Relaxed structures from a DFT study of CH3 adsorbed on Si-terminated tetragonal MoSi2(112)

They can include metastable forms and reference structures, such as a clean host or a free molecule. Learned potentials proposed many of the starting structures, and made any amorphous part.

A slab (CH3Mo24Si60), relaxed in rev-vdW-DF2 with the first 48 atoms held:
88
Lattice="12.8556 0 0 -3.222 9.6417 0 0 0 25" pbc="T T F"
Si 3.178 3.18 6
Si 9.606 3.18 6
Si -0.039 6.394 6
Si 6.389 6.394 6
Si 3.172 9.608 6
Si 9.6 9.608 6
Si 5.609 2.397 6.673
Si 12.036 2.397 6.673
Si 2.392 5.611 6.673
Si 8.82 5.611 6.673
Si -0.825 8.825 6.673
Si 5.603 8.825 6.673
Mo 1.581 1.583 7.321
Mo 8.009 1.583 7.321
Mo 4.793 4.797 7.321
Mo 11.22 4.797 7.321
Mo 1.576 8.011 7.321
Mo 8.004 8.011 7.321
Si 3.982 0.769 7.968
Si 10.41 0.769 7.968
Si 0.765 3.983 7.968
Si 7.193 3.983 7.968
Si 3.977 7.197 7.968
Si 10.404 7.197 7.968
Si 3.196 3.199 8.641
Si 9.624 3.199 8.641
Si -0.02 6.413 8.641
Si 6.407 6.413 8.641
Si 3.191 9.627 8.641
Si 9.619 9.627 8.641
Mo 5.597 2.385 9.289
Mo 12.024 2.385 9.289
Mo 2.38 5.599 9.289
Mo 8.808 5.599 9.289
Mo -0.836 8.813 9.289
Mo 5.591 8.813 9.289
Si 1.57 1.571 9.937
Si 7.997 1.571 9.937
Si 4.781 4.785 9.937
Si 11.209 4.785 9.937
Si 1.564 7.999 9.937
Si 7.992 7.999 9.937
Si 4 0.787 10.609
Si 10.428 0.787 10.609
Si 0.784 4.001 10.609
Si 7.212 4.001 10.609
Si 3.995 7.215 10.609
Si 10.423 7.215 10.609
Mo 3.189 3.192 11.262
Mo 9.616 3.189 11.262
Mo -0.027 6.403 11.263
Mo 6.409 6.401 11.255
Mo 3.18 9.624 11.258
Mo 9.613 9.618 11.26
Si 5.604 2.407 11.845
Si 12.034 2.404 11.847
Si 8.816 5.619 11.847
Si -0.823 8.831 11.846
Si 5.609 8.83 11.843
Si 2.398 5.614 11.865
Si 1.593 1.569 12.728
Si 8.015 1.569 12.724
Si 11.229 4.784 12.728
Si 1.595 7.989 12.744
Si 8.012 7.999 12.734
Si 4.787 4.798 12.766
Mo 4.017 7.227 13.143
Mo 4.023 0.811 13.174
Mo 10.451 0.807 13.173
Mo 0.801 4.017 13.164
Mo 7.231 4.019 13.168
Mo -2.405 7.234 13.167
Si 3.196 3.176 13.846
Si 9.643 3.145 13.86
Si 0.02 6.348 13.856
Si 6.424 6.369 13.856
Si 3.21 9.565 13.859
Si 9.642 9.573 13.857
Si -0.591 2.301 14.314
Si 5.805 2.307 14.313
Si 9.036 5.512 14.315
Si -0.601 8.717 14.314
Si 5.751 8.75 14.306
Si 2.601 5.522 14.486
C 2.58 5.613 16.383
H 2.232 6.609 16.695
H 1.921 4.845 16.813
H 3.604 5.469 16.761

A slab (CH3Mo24Si60), relaxed in rev-vdW-DF2 with the first 48 atoms held:
88
Lattice="12.8556 0 0 -3.222 9.6417 0 0 0 25" pbc="T T F"
Si 3.178 3.18 6
Si 9.606 3.18 6
Si -0.039 6.394 6
Si 6.389 6.394 6
Si 3.172 9.608 6
Si 9.6 9.608 6
Si 5.609 2.397 6.673
Si 12.036 2.397 6.673
Si 2.392 5.611 6.673
Si 8.82 5.611 6.673
Si -0.825 8.825 6.673
Si 5.603 8.825 6.673
Mo 1.581 1.583 7.321
Mo 8.009 1.583 7.321
Mo 4.793 4.797 7.321
Mo 11.22 4.797 7.321
Mo 1.576 8.011 7.321
Mo 8.004 8.011 7.321
Si 3.982 0.769 7.968
Si 10.41 0.769 7.968
Si 0.765 3.983 7.968
Si 7.193 3.983 7.968
Si 3.977 7.197 7.968
Si 10.404 7.197 7.968
Si 3.196 3.199 8.641
Si 9.624 3.199 8.641
Si -0.02 6.413 8.641
Si 6.407 6.413 8.641
Si 3.191 9.627 8.641
Si 9.619 9.627 8.641
Mo 5.597 2.385 9.289
Mo 12.024 2.385 9.289
Mo 2.38 5.599 9.289
Mo 8.808 5.599 9.289
Mo -0.836 8.813 9.289
Mo 5.591 8.813 9.289
Si 1.57 1.571 9.937
Si 7.997 1.571 9.937
Si 4.781 4.785 9.937
Si 11.209 4.785 9.937
Si 1.564 7.999 9.937
Si 7.992 7.999 9.937
Si 4 0.787 10.609
Si 10.428 0.787 10.609
Si 0.784 4.001 10.609
Si 7.212 4.001 10.609
Si 3.995 7.215 10.609
Si 10.423 7.215 10.609
Mo 3.188 3.191 11.264
Mo 9.614 3.191 11.26
Mo -0.029 6.405 11.262
Mo 6.4 6.402 11.251
Mo 3.181 9.613 11.262
Mo 9.611 9.617 11.257
Si 5.624 2.355 11.837
Si 12.039 2.4 11.847
Si 2.35 5.627 11.835
Si 8.822 5.624 11.846
Si 5.62 8.82 11.847
Si -0.829 8.841 11.85
Si 4.847 4.841 12.575
Si 1.603 1.589 12.687
Si 11.219 4.788 12.739
Si 7.992 1.588 12.772
Si 1.593 7.993 12.75
Si 8.005 8.016 12.791
Mo 4.018 0.81 13.175
Mo 10.446 0.806 13.158
Mo 0.801 4.012 13.175
Mo 7.22 4.029 13.166
Mo -2.406 7.234 13.164
Mo 4.025 7.218 13.164
Si -3.195 9.607 13.85
Si 6.355 0 13.879
Si 9.624 3.177 13.854
Si 0.016 6.33 13.871
Si 6.414 6.435 13.852
Si 5.32 2.783 14.209
Si 2.811 5.28 14.194
Si -0.704 2.352 14.319
Si 8.911 5.617 14.319
Si -0.564 8.67 14.312
Si 5.524 8.996 14.314
Si 2.856 2.839 14.493
C 2.499 2.47 16.325
H 1.74 1.674 16.386
H 3.409 2.118 16.833
H 2.113 3.364 16.837
